Relaxed structures from a DFT study of Rh(C2H4)Cl2 adsorbed on Al/Rh-terminated RhAl(110)

They can include metastable forms and reference structures, such as a clean host or a free molecule. Learned potentials proposed many of the starting structures, and made any amorphous part.

A slab (Al32C2Cl2H4Rh33), relaxed in rev-vdW-DF2 with the first 32 atoms held:
73
Lattice="10.3569 0 0 -3.4523 9.7646 0 0 0 25" pbc="T T F"
Rh 0.863 1.221 6
Al 3.452 1.221 6
Rh 6.042 1.221 6
Al 8.631 1.221 6
Al 0 3.662 6
Rh 2.589 3.662 6
Al 5.178 3.662 6
Rh 7.768 3.662 6
Rh -0.863 6.103 6
Al 1.726 6.103 6
Rh 4.315 6.103 6
Al 6.905 6.103 6
Al -1.726 8.544 6
Rh 0.863 8.544 6
Al 3.452 8.544 6
Rh 6.042 8.544 6
Al 0 0 8.114
Rh 2.589 0 8.114
Al 5.178 0 8.114
Rh 7.768 0 8.114
Rh -0.863 2.441 8.114
Al 1.726 2.441 8.114
Rh 4.315 2.441 8.114
Al 6.905 2.441 8.114
Al -1.726 4.882 8.114
Rh 0.863 4.882 8.114
Al 3.452 4.882 8.114
Rh 6.042 4.882 8.114
Rh -2.589 7.324 8.114
Al 0 7.324 8.114
Rh 2.589 7.324 8.114
Al 5.179 7.324 8.114
Rh 0.868 1.218 10.204
Al 3.459 1.232 10.248
Rh 6.044 1.216 10.194
Al 8.627 1.215 10.242
Rh 7.77 3.649 10.204
Rh 2.592 3.66 10.191
Al 5.172 3.675 10.249
Rh -0.862 6.103 10.181
Al 1.724 6.095 10.23
Rh 4.314 6.105 10.176
Al 6.904 6.103 10.235
Al 3.46 8.533 10.246
Rh 6.046 8.544 10.192
Rh 0.853 8.556 10.199
Al -0.005 3.66 10.266
Al -1.717 8.545 10.267
Rh 6.05 4.92 12.244
Rh 2.575 7.275 12.231
Rh 2.598 0.075 12.312
Rh 9.509 2.368 12.287
Rh 4.316 2.473 12.256
Rh 0.863 4.901 12.259
Rh -2.582 7.305 12.256
Rh 4.366 9.723 12.252
Al 1.703 2.502 12.388
Al 6.854 2.52 12.381
Al -1.716 4.887 12.401
Al -0.003 7.32 12.416
Al 5.167 7.301 12.43
Al -3.404 9.718 12.392
Al 1.785 9.68 12.362
Al 3.467 4.878 12.467
Rh 5.867 1.218 14.362
Cl 8.116 2.104 14.518
Cl 3.6 0.513 14.602
H 4.122 9.058 15.342
H 2.389 8.418 15.389
C 3.073 9.246 15.584
C 6.169 0.525 16.433
H 5.189 0.544 16.914
H 6.932 1.173 16.87

A slab (Al32C2Cl2H4Rh33), relaxed in rev-vdW-DF2 with the first 32 atoms held:
73
Lattice="10.3569 0 0 -3.4523 9.7646 0 0 0 25" pbc="T T F"
Rh 0.863 1.221 6
Al 3.452 1.221 6
Rh 6.042 1.221 6
Al 8.631 1.221 6
Al 0 3.662 6
Rh 2.589 3.662 6
Al 5.178 3.662 6
Rh 7.768 3.662 6
Rh -0.863 6.103 6
Al 1.726 6.103 6
Rh 4.315 6.103 6
Al 6.905 6.103 6
Al -1.726 8.544 6
Rh 0.863 8.544 6
Al 3.452 8.544 6
Rh 6.042 8.544 6
Al 0 0 8.114
Rh 2.589 0 8.114
Al 5.178 0 8.114
Rh 7.768 0 8.114
Rh -0.863 2.441 8.114
Al 1.726 2.441 8.114
Rh 4.315 2.441 8.114
Al 6.905 2.441 8.114
Al -1.726 4.882 8.114
Rh 0.863 4.882 8.114
Al 3.452 4.882 8.114
Rh 6.042 4.882 8.114
Rh -2.589 7.324 8.114
Al 0 7.324 8.114
Rh 2.589 7.324 8.114
Al 5.179 7.324 8.114
Rh 0.857 1.233 10.21
Rh 6.042 1.214 10.175
Al 0.007 3.66 10.249
Rh 2.607 3.663 10.214
Al 5.184 3.664 10.226
Rh 7.784 3.657 10.195
Rh -0.869 6.106 10.179
Al 1.721 6.116 10.231
Rh 4.316 6.09 10.201
Al 3.448 8.532 10.22
Rh 6.054 8.534 10.189
Rh 0.849 8.552 10.184
Al 3.455 1.209 10.278
Al 8.646 1.212 10.252
Al 6.898 6.091 10.253
Al -1.718 8.552 10.261
Rh 0.867 4.915 12.226
Rh 2.594 7.341 12.237
Rh 4.296 9.712 12.224
Rh -0.851 2.446 12.307
Rh 4.448 2.427 12.258
Al 6.979 2.378 12.338
Rh 6.085 4.791 12.27
Rh 7.774 7.282 12.254
Rh -0.85 9.74 12.299
Al 1.838 2.498 12.382
Al 8.628 4.882 12.394
Al 0.025 7.334 12.414
Al 5.17 7.28 12.407
Al 1.72 9.741 12.423
Al 6.875 9.657 12.41
Al 3.39 4.972 12.471
Rh 0.823 1.28 14.145
Cl 4.565 4.102 14.302
Cl 9.305 2.661 14.765
H 3.366 0.757 15.177
H -1.079 8.969 15.223
C 2.391 0.29 15.33
C 1.437 0.926 16.144
H 0.641 0.352 16.626
H 1.648 1.902 16.592

A slab (Al32C2Cl2H4Rh33), relaxed in rev-vdW-DF2 with the first 32 atoms held:
73
Lattice="10.3569 0 0 -3.4523 9.7646 0 0 0 25" pbc="T T F"
Rh 0.863 1.221 6
Al 3.452 1.221 6
Rh 6.042 1.221 6
Al 8.631 1.221 6
Al 0 3.662 6
Rh 2.589 3.662 6
Al 5.178 3.662 6
Rh 7.768 3.662 6
Rh -0.863 6.103 6
Al 1.726 6.103 6
Rh 4.315 6.103 6
Al 6.905 6.103 6
Al -1.726 8.544 6
Rh 0.863 8.544 6
Al 3.452 8.544 6
Rh 6.042 8.544 6
Al 0 0 8.114
Rh 2.589 0 8.114
Al 5.178 0 8.114
Rh 7.768 0 8.114
Rh -0.863 2.441 8.114
Al 1.726 2.441 8.114
Rh 4.315 2.441 8.114
Al 6.905 2.441 8.114
Al -1.726 4.882 8.114
Rh 0.863 4.882 8.114
Al 3.452 4.882 8.114
Rh 6.042 4.882 8.114
Rh -2.589 7.324 8.114
Al 0 7.324 8.114
Rh 2.589 7.324 8.114
Al 5.179 7.324 8.114
Rh 0.845 1.236 10.22
Al 3.449 1.215 10.243
Rh 6.023 1.226 10.199
Al 8.63 1.219 10.239
Rh 2.603 3.655 10.203
Rh 7.776 3.661 10.193
Rh -0.867 6.104 10.182
Al 1.727 6.115 10.231
Rh 4.318 6.105 10.184
Al 6.901 6.107 10.241
Al -1.735 8.526 10.221
Rh 0.862 8.544 10.177
Al 3.447 8.538 10.242
Rh 6.043 8.551 10.191
Al -0.007 3.666 10.261
Al 5.173 3.664 10.261
Rh 7.738 0.009 12.222
Rh 0.864 4.938 12.233
Rh -0.872 9.722 12.211
Rh 4.261 2.425 12.302
Rh 9.379 2.473 12.294
Rh 6.041 4.903 12.252
Rh 2.584 7.322 12.257
Rh 7.757 7.319 12.251
Al 1.682 2.53 12.385
Al 6.853 2.465 12.353
Al -1.723 4.921 12.435
Al 3.46 4.914 12.417
Al 5.167 7.341 12.442
Al -0.006 7.35 12.478
Al -3.41 9.721 12.456
Al 1.727 9.707 12.489
Cl -0.263 1.266 14.483
Rh 2.114 1.355 14.492
Cl 4.462 1.339 14.623
H 1.169 3.781 15.383
H 3.009 3.733 15.505
C 2.061 3.209 15.652
C 1.979 2.122 16.529
H 1.019 1.821 16.955
H 2.865 1.78 17.067

A slab (Al32C2Cl2H4Rh33), relaxed in rev-vdW-DF2 with the first 32 atoms held:
73
Lattice="10.3569 0 0 -3.4523 9.7646 0 0 0 25" pbc="T T F"
Rh 0.863 1.221 6
Al 3.452 1.221 6
Rh 6.042 1.221 6
Al 8.631 1.221 6
Al 0 3.662 6
Rh 2.589 3.662 6
Al 5.178 3.662 6
Rh 7.768 3.662 6
Rh -0.863 6.103 6
Al 1.726 6.103 6
Rh 4.315 6.103 6
Al 6.905 6.103 6
Al -1.726 8.544 6
Rh 0.863 8.544 6
Al 3.452 8.544 6
Rh 6.042 8.544 6
Al 0 0 8.114
Rh 2.589 0 8.114
Al 5.178 0 8.114
Rh 7.768 0 8.114
Rh -0.863 2.441 8.114
Al 1.726 2.441 8.114
Rh 4.315 2.441 8.114
Al 6.905 2.441 8.114
Al -1.726 4.882 8.114
Rh 0.863 4.882 8.114
Al 3.452 4.882 8.114
Rh 6.042 4.882 8.114
Rh -2.589 7.324 8.114
Al 0 7.324 8.114
Rh 2.589 7.324 8.114
Al 5.179 7.324 8.114
Rh 0.863 1.221 10.181
Rh 6.037 1.224 10.204
Al -0.007 3.658 10.231
Rh 2.604 3.656 10.199
Al 5.187 3.671 10.248
Rh 7.765 3.664 10.191
Rh -0.861 6.102 10.176
Al 1.713 6.106 10.246
Rh 4.31 6.104 10.194
Al 6.919 6.101 10.249
Al -1.726 8.543 10.235
Rh 0.862 8.548 10.192
Al 3.448 8.538 10.242
Rh 6.028 8.542 10.204
Al 3.45 1.229 10.267
Al 8.631 1.215 10.266
Rh 0.823 4.852 12.232
Rh -2.556 7.344 12.244
Rh 2.569 0 12.256
Rh -0.844 2.447 12.259
Rh 4.385 2.474 12.312
Rh 6.072 4.893 12.256
Rh 2.534 7.356 12.252
Rh 4.242 9.753 12.286
Al 0.001 0.011 12.402
Al 5.118 0.029 12.392
Al 1.724 2.436 12.416
Al 6.971 2.438 12.388
Al 3.353 4.909 12.362
Al -0.016 7.305 12.431
Al 5.27 7.302 12.382
Al 8.623 4.894 12.468
Rh 4.373 5.936 14.362
Cl 4.451 8.351 14.518
Cl 4.472 3.565 14.601
H 1.986 6.892 15.346
H 1.97 5.045 15.392
C 2.518 5.969 15.588
C 3.621 5.986 16.436
H 3.97 5.069 16.916
H 3.971 6.922 16.876

A slab (Al32C2Cl2H4Rh33), relaxed in rev-vdW-DF2 with the first 32 atoms held:
73
Lattice="10.3569 0 0 -3.4523 9.7646 0 0 0 25" pbc="T T F"
Rh 0.863 1.221 6
Al 3.452 1.221 6
Rh 6.042 1.221 6
Al 8.631 1.221 6
Al 0 3.662 6
Rh 2.589 3.662 6
Al 5.178 3.662 6
Rh 7.768 3.662 6
Rh -0.863 6.103 6
Al 1.726 6.103 6
Rh 4.315 6.103 6
Al 6.905 6.103 6
Al -1.726 8.544 6
Rh 0.863 8.544 6
Al 3.452 8.544 6
Rh 6.042 8.544 6
Al 0 0 8.114
Rh 2.589 0 8.114
Al 5.178 0 8.114
Rh 7.768 0 8.114
Rh -0.863 2.441 8.114
Al 1.726 2.441 8.114
Rh 4.315 2.441 8.114
Al 6.905 2.441 8.114
Al -1.726 4.882 8.114
Rh 0.863 4.882 8.114
Al 3.452 4.882 8.114
Rh 6.042 4.882 8.114
Rh -2.589 7.324 8.114
Al 0 7.324 8.114
Rh 2.589 7.324 8.114
Al 5.179 7.324 8.114
Rh 0.881 1.215 10.199
Al 3.456 1.226 10.243
Rh 6.06 1.206 10.22
Al 8.631 1.222 10.239
Al 0.006 3.667 10.242
Rh 2.591 3.662 10.177
Al 5.188 3.679 10.22
Rh 7.766 3.655 10.191
Rh -0.866 6.1 10.184
Al 1.725 6.091 10.231
Rh 4.32 6.102 10.181
Al 6.908 6.099 10.241
Rh 6.034 8.545 10.193
Rh 0.849 8.551 10.203
Al -1.721 8.541 10.262
Al 3.459 8.54 10.261
Rh -0.834 2.432 12.222
Rh 4.323 2.483 12.21
Rh 2.589 7.268 12.232
Rh 2.644 0.015 12.302
Rh 0.868 4.884 12.256
Rh 6.052 4.886 12.251
Rh 7.769 7.303 12.252
Rh 4.429 9.733 12.294
Al -1.714 4.864 12.443
Al -0.007 7.291 12.419
Al 5.175 7.284 12.435
Al -3.402 9.741 12.352
Al 1.769 9.676 12.384
Al 1.725 2.499 12.489
Al 6.863 2.483 12.457
Al 3.459 4.855 12.477
Rh 4.775 1.085 14.49
Cl 7.153 1.166 14.483
Cl 2.429 1.11 14.624
H 2.266 8.431 15.396
H 0.426 8.481 15.527
C 1.375 9.006 15.665
C 4.912 0.336 16.532
H 5.871 0.641 16.954
H 4.027 0.682 17.071
